Relaxed structures from a DFT study of Bi on W's site in free-standing monolayer 2H-WSe2

They can include metastable forms and reference structures, such as a clean host or a free molecule. Learned potentials proposed many of the starting structures, and made any amorphous part.

A slab (BiSe72W35, charge +2, net moment 1 μB), relaxed in r2SCAN+rVV10:
108
Lattice="19.7951 0 0 -9.8975 17.143 0 0 0 19" pbc="T T F"
Se 6.609 1.914 7.835
Se 9.9 1.914 7.826
Se 13.184 1.911 7.833
Se 0.015 2.199 7.81
Se 4.961 4.773 7.833
Se 8.253 4.764 7.833
Se 11.544 4.765 7.833
Se 14.836 4.772 7.832
Se -1.675 4.878 7.81
Se 1.682 4.899 7.801
Se -3.309 7.648 7.826
Se 6.604 7.617 7.826
Se 9.899 7.616 7.833
Se 13.191 7.615 7.826
Se -0.001 7.667 7.831
Se 3.309 7.654 7.826
Se -4.929 10.451 7.827
Se -1.642 10.482 7.822
Se 1.638 10.484 7.823
Se 4.925 10.452 7.826
Se 8.245 10.463 7.833
Se 11.546 10.465 7.835
Se -6.498 13.246 7.798
Se 6.497 13.238 7.802
Se -3.26 13.312 7.834
Se 0 13.327 7.822
Se 3.258 13.313 7.831
Se -8 16.049 7.819
Se 8.003 16.033 7.81
Se -4.822 16.15 7.798
Se -1.617 16.188 7.828
Se 1.621 16.187 7.826
Se 4.837 16.156 7.811
Se 3.288 1.894 7.868
Se 16.494 1.907 7.855
Se 9.902 13.352 7.868
W 9.9 0.013 9.5
Bi 19.764 0.021 9.503
W 4.954 2.866 9.5
W 8.258 2.858 9.5
W 11.54 2.86 9.5
W 14.834 2.866 9.5
W -1.698 3.025 9.501
W 1.682 3.063 9.5
W 6.605 5.722 9.5
W 9.899 5.716 9.5
W 13.192 5.721 9.5
W -3.318 5.761 9.5
W 0.006 5.775 9.5
W 3.32 5.765 9.5
W -1.658 8.597 9.5
W 1.655 8.6 9.5
W 4.956 8.569 9.5
W 8.246 8.564 9.5
W 11.552 8.565 9.5
W 14.837 8.566 9.5
W -6.57 11.394 9.5
W -3.281 11.409 9.5
W -0.003 11.432 9.5
W 3.278 11.411 9.5
W 6.566 11.387 9.5
W 9.894 11.421 9.5
W -8.088 14.156 9.5
W 8.087 14.159 9.5
W -4.904 14.262 9.5
W -1.622 14.282 9.5
W 1.624 14.282 9.5
W 4.9 14.253 9.501
W -6.404 17.072 9.5
W -3.254 17.138 9.5
W 3.251 17.137 9.501
W 6.431 17.102 9.501
Se 3.287 1.894 11.132
Se 16.494 1.907 11.146
Se 9.902 13.352 11.132
Se 6.608 1.914 11.165
Se 9.9 1.914 11.175
Se 13.184 1.911 11.168
Se 0.015 2.2 11.192
Se 4.961 4.773 11.167
Se 8.253 4.765 11.167
Se 11.544 4.765 11.168
Se 14.836 4.772 11.168
Se -1.675 4.879 11.19
Se 1.682 4.899 11.198
Se -3.309 7.648 11.174
Se 6.604 7.617 11.174
Se 9.899 7.616 11.167
Se 13.191 7.615 11.174
Se -0.002 7.667 11.169
Se 3.309 7.654 11.174
Se -4.929 10.452 11.173
Se -1.643 10.482 11.178
Se 1.638 10.484 11.178
Se 4.925 10.452 11.174
Se 8.245 10.462 11.167
Se 11.546 10.466 11.165
Se -6.498 13.246 11.201
Se 6.497 13.238 11.199
Se -3.26 13.312 11.166
Se 0 13.326 11.178
Se 3.258 13.312 11.17
Se -7.999 16.048 11.182
Se 8.002 16.032 11.192
Se -4.822 16.15 11.202
Se -1.617 16.188 11.172
Se 1.621 16.187 11.175
Se 4.837 16.156 11.19

A slab (BiSe72W35, charge +2, net moment 3 μB), relaxed in r2SCAN+rVV10:
108
Lattice="19.7951 0 0 -9.8975 17.143 0 0 0 19" pbc="T T F"
Se 6.613 1.912 7.831
Se 9.9 1.913 7.824
Se 13.187 1.912 7.831
Se -0.003 2.181 7.811
Se 4.962 4.771 7.831
Se 8.253 4.766 7.832
Se 11.545 4.766 7.833
Se 14.837 4.77 7.832
Se -1.673 4.879 7.801
Se 1.675 4.871 7.801
Se -3.308 7.646 7.828
Se 3.312 7.643 7.828
Se 6.606 7.617 7.825
Se 9.9 7.617 7.833
Se 13.193 7.617 7.824
Se 0.003 7.66 7.833
Se -4.931 10.456 7.828
Se -1.64 10.481 7.823
Se 1.646 10.481 7.823
Se 4.937 10.457 7.829
Se 8.249 10.465 7.831
Se 11.55 10.464 7.831
Se -6.51 13.257 7.801
Se -3.262 13.315 7.833
Se 0.003 13.327 7.823
Se 3.267 13.315 7.833
Se 6.518 13.261 7.801
Se -8 16.049 7.802
Se 8.012 16.06 7.814
Se -4.838 16.157 7.8
Se -1.622 16.19 7.828
Se 1.625 16.19 7.829
Se 4.839 16.156 7.801
Se 3.299 1.904 7.854
Se 16.504 1.904 7.859
Se 9.901 13.338 7.855
W 9.898 0.014 9.499
W 4.966 2.867 9.499
W 8.259 2.859 9.499
W 11.541 2.858 9.5
W 14.834 2.867 9.5
W -1.695 3.036 9.5
W 1.704 3.028 9.5
W 3.312 5.749 9.499
W 6.604 5.723 9.499
W 9.898 5.716 9.499
W 13.196 5.724 9.5
W -3.311 5.752 9.5
W 0.002 5.761 9.5
W -1.653 8.595 9.499
W 1.659 8.594 9.499
W 4.961 8.567 9.499
W 8.245 8.567 9.499
W 11.555 8.566 9.499
W 14.837 8.567 9.499
W -6.571 11.402 9.499
W -3.281 11.414 9.499
W 0.002 11.43 9.499
W 3.287 11.414 9.499
W 6.577 11.404 9.5
W 9.899 11.413 9.5
W -8.121 14.156 9.499
W 8.129 14.158 9.5
W -4.906 14.264 9.499
W -1.626 14.282 9.499
W 1.63 14.282 9.499
W 4.912 14.265 9.5
Bi -9.878 17.139 9.5
W -6.421 17.104 9.499
W -3.261 17.137 9.499
W 3.265 17.138 9.5
W 6.423 17.098 9.5
Se 3.3 1.904 11.144
Se 16.503 1.904 11.142
Se 9.902 13.338 11.144
Se 6.613 1.912 11.167
Se 9.899 1.913 11.174
Se 13.186 1.913 11.169
Se -0.003 2.181 11.188
Se 4.962 4.771 11.167
Se 8.253 4.766 11.167
Se 11.545 4.766 11.166
Se 14.837 4.771 11.168
Se -1.673 4.88 11.198
Se 1.675 4.871 11.198
Se -3.308 7.646 11.17
Se 3.312 7.643 11.17
Se 6.606 7.617 11.174
Se 9.9 7.616 11.166
Se 13.193 7.617 11.175
Se 0.003 7.66 11.166
Se -4.931 10.456 11.17
Se -1.64 10.482 11.175
Se 1.646 10.481 11.175
Se 4.937 10.457 11.17
Se 8.249 10.465 11.168
Se 11.55 10.464 11.167
Se -6.51 13.257 11.197
Se -3.262 13.315 11.165
Se 0.002 13.327 11.175
Se 3.267 13.315 11.166
Se 6.518 13.26 11.198
Se -8 16.049 11.197
Se 8.013 16.059 11.187
Se -4.838 16.157 11.198
Se -1.622 16.19 11.17
Se 1.624 16.19 11.17
Se 4.839 16.156 11.2

A slab (BiSe72W35, net moment 1 μB), relaxed in r2SCAN+rVV10:
108
Lattice="19.7951 0 0 -9.8975 17.143 0 0 0 19" pbc="T T F"
Se 6.604 1.908 7.836
Se 9.896 1.91 7.833
Se 13.183 1.909 7.836
Se 16.483 1.913 7.841
Se 0.027 2.207 7.783
Se 4.957 4.768 7.835
Se 8.25 4.763 7.835
Se 11.543 4.765 7.832
Se 14.836 4.772 7.836
Se -1.673 4.853 7.825
Se 1.681 4.897 7.809
Se -3.306 7.643 7.824
Se 6.602 7.617 7.832
Se 9.897 7.617 7.834
Se 13.192 7.618 7.832
Se -0.004 7.663 7.83
Se 3.307 7.653 7.826
Se -4.928 10.453 7.827
Se -1.643 10.481 7.826
Se 1.639 10.482 7.825
Se 4.923 10.452 7.826
Se 8.247 10.466 7.835
Se 11.547 10.47 7.835
Se 6.497 13.238 7.808
Se -6.506 13.253 7.806
Se -3.26 13.311 7.831
Se 0 13.326 7.826
Se 3.259 13.315 7.83
Se 8 16.016 7.783
Se -8.028 16.063 7.83
Se -4.834 16.151 7.807
Se -1.619 16.185 7.827
Se 1.625 16.185 7.824
Se 4.858 16.166 7.825
Se 3.279 1.896 7.875
Se 9.896 13.357 7.876
W 9.902 0.002 9.499
Bi 19.662 0.077 9.5
W 4.954 2.862 9.5
W 8.25 2.859 9.5
W 11.539 2.864 9.499
W 14.836 2.864 9.499
W -1.708 2.976 9.5
W 1.667 3.052 9.5
W 6.603 5.718 9.5
W 9.898 5.714 9.5
W 13.187 5.718 9.499
W -3.316 5.763 9.5
W 0.007 5.778 9.5
W 3.321 5.771 9.5
W -4.948 8.567 9.499
W -1.658 8.593 9.5
W 1.652 8.596 9.5
W 4.95 8.57 9.5
W 8.247 8.566 9.5
W 11.547 8.569 9.499
W -6.565 11.39 9.499
W -3.283 11.413 9.499
W -0.001 11.43 9.499
W 3.279 11.415 9.499
W 6.56 11.381 9.499
W 9.896 11.422 9.5
W -8.098 14.18 9.5
W 4.897 14.248 9.499
W 8.086 14.174 9.5
W -4.895 14.255 9.5
W -1.627 14.28 9.499
W 1.627 14.283 9.499
W -6.433 17.069 9.5
W -3.249 17.133 9.5
W 3.248 17.134 9.499
W 6.467 17.135 9.499
Se 3.28 1.895 11.125
Se 9.896 13.356 11.124
Se 6.604 1.908 11.164
Se 9.896 1.91 11.166
Se 13.183 1.909 11.163
Se 16.482 1.913 11.158
Se 0.027 2.207 11.217
Se 4.957 4.769 11.165
Se 8.25 4.763 11.165
Se 11.543 4.765 11.167
Se 14.836 4.772 11.163
Se -1.674 4.854 11.174
Se 1.681 4.897 11.192
Se -3.306 7.643 11.175
Se 6.603 7.617 11.168
Se 9.898 7.617 11.165
Se 13.192 7.618 11.166
Se -0.005 7.664 11.169
Se 3.307 7.654 11.173
Se -4.928 10.453 11.172
Se -1.643 10.481 11.173
Se 1.639 10.483 11.174
Se 4.923 10.453 11.173
Se 8.247 10.466 11.164
Se 11.547 10.47 11.164
Se 6.496 13.238 11.191
Se -6.506 13.253 11.193
Se -3.26 13.311 11.168
Se 0 13.326 11.173
Se 3.259 13.316 11.169
Se 7.999 16.015 11.216
Se -8.028 16.063 11.17
Se -4.834 16.151 11.193
Se -1.619 16.185 11.172
Se 1.626 16.185 11.174
Se 4.858 16.166 11.173

A slab (BiSe72W35, net moment 3 μB), relaxed in r2SCAN+rVV10:
108
Lattice="19.7951 0 0 -9.8975 17.143 0 0 0 19" pbc="T T F"
Se 6.607 1.911 7.837
Se 9.898 1.913 7.833
Se 13.188 1.911 7.836
Se 0 2.186 7.764
Se 4.955 4.771 7.837
Se 8.251 4.766 7.836
Se 11.545 4.767 7.836
Se 14.84 4.771 7.836
Se -1.671 4.869 7.814
Se 1.672 4.869 7.815
Se -3.306 7.648 7.829
Se 3.306 7.648 7.829
Se 6.602 7.62 7.833
Se 9.898 7.619 7.835
Se 13.193 7.62 7.833
Se 0 7.662 7.832
Se -4.929 10.46 7.828
Se -1.642 10.483 7.828
Se 1.643 10.483 7.828
Se 4.93 10.46 7.828
Se 8.246 10.47 7.835
Se 11.549 10.471 7.836
Se -6.519 13.265 7.814
Se -3.264 13.316 7.831
Se 0 13.328 7.827
Se 3.265 13.316 7.831
Se 6.52 13.265 7.813
Se -8.006 16.055 7.763
Se 8.007 16.055 7.763
Se -4.847 16.161 7.814
Se -1.623 16.187 7.828
Se 1.623 16.187 7.828
Se 4.848 16.161 7.813
Se 3.29 1.903 7.864
Se 16.506 1.902 7.864
Se 9.898 13.348 7.863
Bi 0.001 0.003 9.5
W 9.898 0.006 9.5
W 4.956 2.865 9.501
W 8.253 2.862 9.501
W 11.542 2.862 9.501
W 14.839 2.865 9.5
W -1.678 3.017 9.5
W 1.679 3.017 9.501
W 6.603 5.721 9.501
W 9.898 5.718 9.501
W 13.193 5.721 9.501
W -3.314 5.762 9.501
W 0 5.772 9.501
W 3.315 5.762 9.501
W -4.951 8.573 9.501
W -1.654 8.595 9.501
W 1.655 8.595 9.501
W 4.951 8.573 9.501
W 8.248 8.569 9.5
W 11.548 8.569 9.501
W -6.567 11.396 9.5
W -3.284 11.417 9.5
W 0 11.432 9.5
W 3.284 11.417 9.5
W 6.568 11.396 9.5
W 9.898 11.423 9.5
W -8.126 14.185 9.5
W 8.127 14.185 9.499
W -4.901 14.262 9.5
W -1.629 14.283 9.5
W 1.629 14.283 9.5
W 4.901 14.262 9.499
W -6.448 17.093 9.5
W -3.253 17.137 9.501
W 3.253 17.137 9.5
W 6.448 17.093 9.499
Se 3.29 1.902 11.137
Se 16.506 1.902 11.136
Se 9.897 13.348 11.135
Se 6.607 1.91 11.165
Se 9.898 1.912 11.169
Se 13.189 1.91 11.165
Se 0 2.186 11.237
Se 4.955 4.771 11.166
Se 8.251 4.766 11.166
Se 11.545 4.766 11.166
Se 14.84 4.771 11.165
Se -1.672 4.869 11.187
Se 1.672 4.869 11.187
Se -3.306 7.648 11.173
Se 3.307 7.648 11.173
Se 6.603 7.62 11.168
Se 9.898 7.62 11.166
Se 13.193 7.62 11.168
Se 0 7.662 11.17
Se -4.93 10.46 11.173
Se -1.642 10.484 11.173
Se 1.643 10.484 11.173
Se 4.93 10.461 11.172
Se 8.246 10.471 11.164
Se 11.549 10.471 11.164
Se -6.519 13.266 11.186
Se -3.264 13.317 11.169
Se 0 13.329 11.173
Se 3.265 13.317 11.169
Se 6.52 13.266 11.185
Se -8.007 16.054 11.237
Se 8.007 16.054 11.236
Se -4.848 16.161 11.187
Se -1.623 16.187 11.172
Se 1.624 16.187 11.172
Se 4.848 16.161 11.186

A slab (BiSe72W35, charge +1, net moment 2 μB), relaxed in r2SCAN+rVV10:
108
Lattice="19.7951 0 0 -9.8975 17.143 0 0 0 19" pbc="T T F"
Se 6.611 1.913 7.835
Se 9.898 1.915 7.83
Se 13.185 1.914 7.834
Se -0.002 2.198 7.806
Se 4.959 4.774 7.835
Se 8.251 4.768 7.834
Se 11.543 4.768 7.834
Se 14.836 4.774 7.835
Se -1.678 4.889 7.808
Se 1.677 4.886 7.808
Se 6.604 7.62 7.83
Se 9.898 7.618 7.833
Se 13.191 7.62 7.83
Se -3.309 7.653 7.826
Se 0 7.668 7.831
Se 3.309 7.652 7.826
Se -4.927 10.456 7.826
Se -1.641 10.485 7.825
Se 1.642 10.485 7.824
Se 4.928 10.456 7.826
Se 8.246 10.467 7.834
Se 11.549 10.467 7.834
Se -6.505 13.25 7.808
Se -3.26 13.315 7.832
Se 0 13.328 7.824
Se 3.261 13.315 7.831
Se 6.507 13.252 7.808
Se -8 16.048 7.806
Se 8.005 16.053 7.811
Se -4.831 16.158 7.808
Se -1.619 16.188 7.826
Se 1.619 16.188 7.826
Se 4.83 16.158 7.807
Se 3.295 1.906 7.862
Se 16.502 1.906 7.864
Se 9.898 13.345 7.864
Bi 0.008 0.011 9.501
W 9.897 0.01 9.5
W 4.959 2.867 9.5
W 8.255 2.864 9.501
W 11.54 2.864 9.5
W 14.836 2.867 9.5
W -1.685 3.043 9.5
W 1.687 3.039 9.5
W 6.604 5.723 9.5
W 9.897 5.718 9.501
W 13.191 5.723 9.5
W -3.319 5.768 9.5
W 0 5.777 9.5
W 3.318 5.767 9.5
W -1.656 8.599 9.5
W 1.657 8.599 9.5
W 4.954 8.572 9.5
W 8.247 8.568 9.5
W 11.548 8.568 9.5
W 14.841 8.572 9.5
W -6.564 11.39 9.5
W -3.282 11.415 9.5
W 0 11.433 9.5
W 3.283 11.415 9.499
W 6.566 11.391 9.499
W 9.898 11.42 9.5
W -8.107 14.169 9.499
W 8.109 14.17 9.499
W -4.897 14.26 9.5
W -1.625 14.284 9.5
W 1.626 14.284 9.5
W 4.898 14.261 9.499
W -6.426 17.09 9.5
W -3.248 17.139 9.5
W 3.248 17.139 9.5
W 6.426 17.088 9.5
Se 3.294 1.906 11.137
Se 16.502 1.906 11.135
Se 9.898 13.345 11.134
Se 6.61 1.913 11.166
Se 9.898 1.915 11.171
Se 13.185 1.913 11.166
Se -0.002 2.199 11.194
Se 4.959 4.774 11.166
Se 8.251 4.768 11.167
Se 11.543 4.768 11.167
Se 14.836 4.774 11.166
Se -1.678 4.889 11.192
Se 1.677 4.886 11.192
Se 6.604 7.62 11.17
Se 9.897 7.619 11.167
Se 13.191 7.62 11.171
Se -3.309 7.653 11.174
Se 0 7.668 11.168
Se 3.309 7.652 11.173
Se -4.927 10.456 11.174
Se -1.641 10.485 11.175
Se 1.642 10.485 11.175
Se 4.928 10.456 11.173
Se 8.246 10.467 11.165
Se 11.549 10.467 11.165
Se -6.505 13.25 11.191
Se -3.26 13.315 11.168
Se 0 13.328 11.175
Se 3.261 13.315 11.168
Se 6.507 13.252 11.191
Se -8 16.048 11.193
Se 8.004 16.053 11.189
Se -4.831 16.158 11.192
Se -1.619 16.188 11.174
Se 1.619 16.188 11.173
Se 4.83 16.158 11.192

A slab (BiSe72W35, charge +1), relaxed in r2SCAN+rVV10:
108
Lattice="19.7951 0 0 -9.8975 17.143 0 0 0 19" pbc="T T F"
Se 3.317 1.919 7.836
Se 6.612 1.911 7.834
Se 9.895 1.914 7.83
Se 13.19 1.914 7.835
Se -0.038 2.215 7.786
Se 4.958 4.775 7.834
Se 8.25 4.767 7.83
Se 11.542 4.766 7.834
Se 14.835 4.771 7.833
Se -1.686 4.91 7.801
Se 1.671 4.853 7.828
Se 3.305 7.645 7.823
Se 6.602 7.617 7.829
Se 9.895 7.618 7.834
Se 13.19 7.619 7.829
Se -3.309 7.658 7.827
Se 0.004 7.668 7.829
Se -4.924 10.455 7.826
Se -1.639 10.486 7.824
Se 1.642 10.483 7.824
Se 4.929 10.453 7.828
Se 8.249 10.471 7.835
Se 11.547 10.468 7.833
Se -6.492 13.234 7.802
Se -3.258 13.318 7.829
Se -0.001 13.33 7.824
Se 3.258 13.313 7.833
Se 6.496 13.252 7.797
Se -8.002 16.009 7.787
Se 4.822 16.148 7.796
Se 8.015 16.061 7.832
Se -4.862 16.169 7.828
Se -1.627 16.188 7.823
Se 1.616 16.19 7.829
Se 16.519 1.885 7.879
Se 9.888 13.368 7.878
W 3.423 0.003 9.5
W 9.89 0.009 9.5
Bi 0.158 0.095 9.501
W 4.96 2.867 9.5
W 8.254 2.867 9.499
W 11.541 2.859 9.499
W 14.842 2.866 9.499
W 1.712 2.968 9.5
W -1.664 3.073 9.499
W 6.606 5.72 9.499
W 9.894 5.716 9.499
W 13.19 5.722 9.499
W -3.324 5.771 9.499
W -0.013 5.783 9.499
W 3.316 5.765 9.499
W -1.652 8.601 9.499
W 1.658 8.596 9.499
W 4.95 8.566 9.499
W 8.243 8.57 9.499
W 11.547 8.568 9.499
W 14.84 8.572 9.499
W -6.565 11.385 9.499
W -3.278 11.418 9.499
W 0.002 11.434 9.499
W 3.281 11.412 9.499
W 6.569 11.397 9.499
W 9.9 11.426 9.499
W -8.074 14.171 9.499
W -4.899 14.246 9.499
W 8.074 14.17 9.499
W -1.628 14.286 9.499
W 1.623 14.284 9.499
W 4.9 14.262 9.499
W -3.25 17.138 9.499
W 3.254 17.139 9.5
W 6.406 17.053 9.5
Se 16.519 1.885 11.12
Se 9.888 13.368 11.121
Se 3.317 1.919 11.164
Se 6.611 1.911 11.165
Se 9.895 1.914 11.169
Se 13.19 1.914 11.164
Se -0.038 2.216 11.214
Se 4.958 4.775 11.164
Se 8.25 4.767 11.168
Se 11.542 4.766 11.165
Se 14.835 4.772 11.166
Se -1.686 4.911 11.197
Se 1.671 4.853 11.171
Se 3.305 7.645 11.175
Se 6.602 7.617 11.169
Se 9.895 7.618 11.165
Se 13.19 7.619 11.17
Se -3.309 7.658 11.172
Se 0.004 7.668 11.17
Se -4.924 10.455 11.172
Se -1.639 10.486 11.175
Se 1.642 10.483 11.175
Se 4.929 10.453 11.17
Se 8.249 10.471 11.163
Se 11.547 10.467 11.166
Se -6.492 13.234 11.196
Se -3.258 13.318 11.17
Se -0.001 13.329 11.175
Se 3.258 13.313 11.166
Se 6.496 13.252 11.202
Se -8.002 16.008 11.213
Se 4.822 16.148 11.203
Se 8.015 16.061 11.167
Se -4.862 16.169 11.171
Se -1.627 16.188 11.176
Se 1.616 16.19 11.17

A slab (BiSe72W35, charge +1, net moment 4 μB), relaxed in r2SCAN+rVV10:
108
Lattice="19.7951 0 0 -9.8975 17.143 0 0 0 19" pbc="T T F"
Se 6.607 1.908 7.832
Se 9.898 1.909 7.828
Se 13.188 1.908 7.832
Se 0 2.171 7.765
Se 4.957 4.767 7.832
Se 8.251 4.763 7.833
Se 11.545 4.763 7.834
Se 14.838 4.766 7.833
Se -1.668 4.854 7.807
Se 1.669 4.854 7.807
Se -3.307 7.638 7.83
Se 3.308 7.638 7.83
Se 6.603 7.616 7.828
Se 9.898 7.615 7.834
Se 13.193 7.616 7.828
Se 0 7.652 7.833
Se -4.936 10.458 7.83
Se -1.644 10.478 7.826
Se 1.645 10.479 7.826
Se 4.936 10.458 7.83
Se 8.247 10.466 7.832
Se 11.548 10.466 7.832
Se -6.527 13.27 7.806
Se -3.269 13.316 7.832
Se 0 13.327 7.826
Se 3.27 13.316 7.833
Se 6.527 13.27 7.807
Se -8.017 16.056 7.765
Se 8.017 16.057 7.766
Se -4.859 16.16 7.806
Se -1.628 16.188 7.83
Se 1.629 16.188 7.83
Se 4.859 16.16 7.807
Se 3.293 1.901 7.856
Se 16.502 1.901 7.857
Se 9.898 13.34 7.856
Bi 0.001 -0.001 9.5
W 9.898 0.008 9.499
W 4.962 2.864 9.5
W 8.254 2.856 9.499
W 11.541 2.856 9.499
W 14.833 2.864 9.5
W -1.694 3.008 9.501
W 1.694 3.008 9.5
W -3.309 5.743 9.5
W 3.309 5.743 9.5
W 6.601 5.719 9.499
W 9.898 5.713 9.499
W 13.194 5.719 9.499
W 0 5.755 9.5
W -1.654 8.588 9.499
W 1.654 8.588 9.499
W 4.956 8.566 9.499
W 8.244 8.566 9.499
W 11.551 8.566 9.499
W 14.839 8.566 9.499
W -6.578 11.405 9.499
W -3.286 11.415 9.499
W 0 11.428 9.499
W 3.287 11.416 9.499
W 6.578 11.405 9.5
W 9.898 11.413 9.5
W -8.139 14.171 9.5
W 8.139 14.171 9.5
W -4.913 14.265 9.499
W -1.632 14.28 9.499
W 1.633 14.28 9.499
W 4.913 14.265 9.5
W -6.445 17.105 9.5
W -3.269 17.136 9.499
W 3.269 17.136 9.5
W 6.445 17.105 9.5
Se 3.293 1.901 11.143
Se 16.502 1.901 11.144
Se 9.898 13.34 11.143
Se 6.607 1.908 11.167
Se 9.897 1.909 11.171
Se 13.188 1.908 11.167
Se 0 2.171 11.235
Se 4.957 4.767 11.167
Se 8.251 4.763 11.165
Se 11.544 4.763 11.165
Se 14.838 4.767 11.167
Se -1.668 4.855 11.193
Se 1.669 4.854 11.193
Se -3.308 7.638 11.169
Se 3.308 7.638 11.169
Se 6.603 7.616 11.171
Se 9.898 7.615 11.165
Se 13.192 7.616 11.171
Se 0 7.653 11.166
Se -4.936 10.459 11.168
Se -1.644 10.479 11.172
Se 1.645 10.479 11.172
Se 4.936 10.458 11.169
Se 8.248 10.466 11.167
Se 11.548 10.466 11.167
Se -6.527 13.27 11.192
Se -3.269 13.316 11.166
Se 0 13.327 11.172
Se 3.27 13.316 11.166
Se 6.527 13.27 11.193
Se -8.016 16.056 11.235
Se 8.017 16.056 11.235
Se -4.858 16.16 11.192
Se -1.629 16.187 11.168
Se 1.628 16.188 11.169
Se 4.859 16.16 11.193

A slab (BiSe72W35, charge +1, net moment 2 μB), relaxed in HSE06:
108
Lattice="19.7233 0 0 -9.8616 17.0809 0 0 0 19" pbc="T T F"
Se 6.588 1.902 7.838
Se 9.862 1.904 7.833
Se 13.135 1.903 7.838
Se -0.002 2.189 7.814
Se 8.222 4.747 7.836
Se 11.501 4.747 7.836
Se 4.941 4.755 7.838
Se 14.781 4.755 7.838
Se -1.672 4.87 7.811
Se 1.671 4.868 7.811
Se -3.297 7.623 7.829
Se 0 7.637 7.835
Se 3.297 7.622 7.829
Se 6.58 7.589 7.833
Se 9.862 7.587 7.836
Se 13.144 7.589 7.833
Se -4.909 10.415 7.829
Se -1.635 10.443 7.828
Se 1.636 10.444 7.828
Se 4.91 10.415 7.829
Se 8.215 10.425 7.838
Se 11.508 10.424 7.838
Se -6.481 13.199 7.811
Se 6.482 13.2 7.811
Se -3.248 13.263 7.835
Se 0.001 13.276 7.828
Se 3.249 13.263 7.835
Se -7.965 15.985 7.813
Se 7.969 15.989 7.816
Se -4.81 16.094 7.811
Se -1.612 16.125 7.829
Se 1.612 16.125 7.829
Se 4.81 16.095 7.811
Se 3.284 1.896 7.869
Se 16.439 1.897 7.87
Se 9.863 13.289 7.87
Bi 0.005 0.001 9.5
W 9.862 0.005 9.5
W 4.944 2.855 9.5
W 8.225 2.85 9.5
W 11.498 2.85 9.5
W 14.779 2.855 9.5
W -1.679 3.032 9.5
W 1.679 3.029 9.5
W -3.307 5.745 9.5
W 3.306 5.744 9.5
W 6.581 5.699 9.5
W 9.861 5.694 9.5
W 13.142 5.699 9.5
W 0 5.754 9.5
W 4.935 8.538 9.5
W 8.217 8.533 9.5
W 11.506 8.533 9.5
W 14.788 8.538 9.5
W -1.65 8.564 9.5
W 1.65 8.564 9.5
W -6.54 11.346 9.5
W 6.541 11.347 9.5
W -3.27 11.37 9.5
W 0 11.388 9.5
W 3.271 11.371 9.5
W 9.862 11.372 9.5
W -8.076 14.111 9.5
W 8.078 14.113 9.5
W -4.879 14.204 9.5
W -1.62 14.228 9.5
W 1.621 14.228 9.5
W 4.88 14.205 9.5
W -6.398 17.021 9.5
W 6.399 17.02 9.5
W -3.234 17.072 9.5
W 3.234 17.073 9.5
Se 3.285 1.896 11.131
Se 16.439 1.897 11.13
Se 9.863 13.289 11.131
Se 6.588 1.903 11.162
Se 9.862 1.904 11.166
Se 13.135 1.903 11.162
Se -0.002 2.19 11.186
Se 8.222 4.747 11.163
Se 11.501 4.747 11.163
Se 4.941 4.755 11.162
Se 14.781 4.755 11.162
Se -1.672 4.87 11.189
Se 1.671 4.868 11.189
Se -3.297 7.623 11.171
Se 0 7.637 11.165
Se 3.297 7.622 11.17
Se 6.58 7.589 11.166
Se 9.862 7.587 11.163
Se 13.144 7.589 11.167
Se -4.909 10.415 11.171
Se -1.635 10.443 11.172
Se 1.636 10.444 11.172
Se 4.909 10.415 11.17
Se 8.215 10.425 11.162
Se 11.508 10.424 11.162
Se -6.481 13.199 11.189
Se 6.482 13.2 11.189
Se -3.248 13.263 11.165
Se 0.001 13.276 11.172
Se 3.249 13.263 11.165
Se -7.965 15.985 11.188
Se 7.968 15.989 11.185
Se -4.81 16.094 11.189
Se -1.612 16.125 11.171
Se 1.612 16.125 11.17
Se 4.81 16.095 11.189
